Relaxed crystal structures

K2PbCl4 (Pbam), relaxed in r2SCAN+rVV10:
{"group": "Pbam", "cell": {"a": 7.739, "b": 12.482, "c": 4.423}, "sites": [["K", "4g", 0.0838, 0.3157, 0], ["Pb", "2b", 0, 0, 0.5], ["Cl", "4g", 0.2361, 0.0486, 0], ["Cl", "4h", 0.14, 0.7892, 0.5]]}

K8Pb3CdCl16 (C2/m), relaxed in r2SCAN+rVV10:
{"group": "C2/m", "cell": {"a": 15.421, "b": 8.71, "c": 14.584, "beta": 121.57}, "sites": [["K", "8j", 0.1197, 0.2512, 0.3228], ["K", "8j", 0.1982, 0.2521, 0.8121], ["Pb", "2a", 0, 0, 0], ["Pb", "2b", 0, 0.5, 0], ["Pb", "2c", 0, 0, 0.5], ["Cd", "2d", 0, 0.5, 0.5], ["Cl", "4i", 0.0338, 0, 0.7106], ["Cl", "4i", 0.1731, 0, 0.211], ["Cl", "4i", 0.3249, 0, 0.7868], ["Cl", "4i", 0.4687, 0, 0.3095], ["Cl", "8j", 0.0954, 0.2519, 0.9505], ["Cl", "8j", 0.1362, 0.2656, 0.5504]]}

K8Pb3ZnCl16 (C2/m), relaxed in r2SCAN+rVV10:
{"group": "C2/m", "cell": {"a": 15.38, "b": 8.627, "c": 14.52, "beta": 121.35}, "sites": [["K", "8j", 0.1221, 0.2519, 0.3275], ["K", "8j", 0.1972, 0.2534, 0.8094], ["Pb", "2a", 0, 0, 0], ["Pb", "2b", 0, 0.5, 0], ["Pb", "2c", 0, 0, 0.5], ["Zn", "2d", 0, 0.5, 0.5], ["Cl", "4i", 0.0331, 0, 0.7108], ["Cl", "4i", 0.1715, 0, 0.2112], ["Cl", "4i", 0.3257, 0, 0.7857], ["Cl", "4i", 0.4716, 0, 0.3257], ["Cl", "8j", 0.097, 0.2529, 0.9503], ["Cl", "8j", 0.1333, 0.2734, 0.5509]]}

K8Pb3HgCl16 (C2/m), relaxed in r2SCAN+rVV10:
{"group": "C2/m", "cell": {"a": 15.448, "b": 8.816, "c": 14.415, "beta": 121.21}, "sites": [["K", "8j", 0.1197, 0.2487, 0.3232], ["K", "8j", 0.199, 0.2491, 0.8105], ["Pb", "2a", 0, 0, 0], ["Pb", "2b", 0, 0.5, 0], ["Pb", "2c", 0, 0, 0.5], ["Hg", "2d", 0, 0.5, 0.5], ["Cl", "4i", 0.0352, 0, 0.7142], ["Cl", "4i", 0.1744, 0, 0.2108], ["Cl", "4i", 0.327, 0, 0.7866], ["Cl", "4i", 0.4691, 0, 0.3126], ["Cl", "8j", 0.0943, 0.2526, 0.9496], ["Cl", "8j", 0.1402, 0.2537, 0.5522]]}

K8Pb3SnCl16 (C2/m), relaxed in r2SCAN+rVV10:
{"group": "C2/m", "cell": {"a": 15.476, "b": 8.821, "c": 14.662, "beta": 121.78}, "sites": [["K", "8j", 0.1167, 0.2502, 0.3171], ["K", "8j", 0.1995, 0.2505, 0.8151], ["Pb", "2a", 0, 0, 0], ["Pb", "2b", 0, 0.5, 0], ["Pb", "2c", 0, 0, 0.5], ["Sn", "2d", 0, 0.5, 0.5], ["Cl", "4i", 0.0351, 0, 0.7109], ["Cl", "4i", 0.175, 0, 0.2109], ["Cl", "4i", 0.3245, 0, 0.7886], ["Cl", "4i", 0.4655, 0, 0.2928], ["Cl", "8j", 0.0939, 0.2504, 0.9511], ["Cl", "8j", 0.1411, 0.2528, 0.5489]]}

K7NaPb4Cl16 (Cm), relaxed in r2SCAN+rVV10:
{"group": "Cm", "cell": {"a": 15.381, "b": 8.747, "c": 14.597, "beta": 121.23}, "sites": [["K", "2a", 0, 0, 0], ["K", "2a", 0.0787, 0, 0.487], ["K", "2a", 0.18, 0, 0.8565], ["K", "2a", 0.498, 0, 0.9947], ["K", "2a", 0.587, 0, 0.489], ["K", "2a", 0.6827, 0, 0.8618], ["K", "2a", 0.7663, 0, 0.3601], ["Na", "2a", 0.2776, 0, 0.3722], ["Pb", "4b", 0.3794, 0.2481, 0.1799], ["Pb", "4b", 0.383, 0.2482, 0.6753], ["Cl", "2a", 0.0227, 0, 0.2317], ["Cl", "2a", 0.2376, 0, 0.1472], ["Cl", "2a", 0.2858, 0, 0.7227], ["Cl", "2a", 0.4821, 0, 0.6311], ["Cl", "2a", 0.5248, 0, 0.2291], ["Cl", "2a", 0.7369, 0, 0.1296], ["Cl", "2a", 0.785, 0, 0.7207], ["Cl", "2a", 0.9767, 0, 0.6258], ["Cl", "4b", 0.0559, 0.248, 0.8877], ["Cl", "4b", 0.2123, 0.2355, 0.461], ["Cl", "4b", 0.3454, 0.2483, 0.9681], ["Cl", "4b", 0.415, 0.2387, 0.3909]]}

K8SrPb3Cl16 (C2/m), relaxed in r2SCAN+rVV10:
{"group": "C2/m", "cell": {"a": 15.449, "b": 8.856, "c": 14.668, "beta": 121.52}, "sites": [["K", "8j", 0.1173, 0.2501, 0.3166], ["K", "8j", 0.1989, 0.2502, 0.8158], ["Sr", "2a", 0, 0, 0], ["Pb", "2b", 0, 0.5, 0], ["Pb", "2c", 0, 0, 0.5], ["Pb", "2d", 0, 0.5, 0.5], ["Cl", "4i", 0.0347, 0, 0.7107], ["Cl", "4i", 0.1747, 0, 0.2095], ["Cl", "4i", 0.3244, 0, 0.7897], ["Cl", "4i", 0.4654, 0, 0.2895], ["Cl", "8j", 0.0933, 0.2493, 0.952], ["Cl", "8j", 0.1421, 0.2499, 0.5488]]}

K8Pb3MgCl16 (C2/m), relaxed in r2SCAN+rVV10:
{"group": "C2/m", "cell": {"a": 15.383, "b": 8.616, "c": 14.619, "beta": 121.56}, "sites": [["K", "8j", 0.1213, 0.2527, 0.3255], ["K", "8j", 0.1973, 0.2541, 0.8112], ["Pb", "2a", 0, 0, 0], ["Pb", "2b", 0, 0.5, 0], ["Pb", "2c", 0, 0, 0.5], ["Mg", "2d", 0, 0.5, 0.5], ["Cl", "4i", 0.0327, 0, 0.7091], ["Cl", "4i", 0.1715, 0, 0.2111], ["Cl", "4i", 0.3246, 0, 0.7863], ["Cl", "4i", 0.4703, 0, 0.3176], ["Cl", "8j", 0.097, 0.2522, 0.9509], ["Cl", "8j", 0.1327, 0.2753, 0.5499]]}
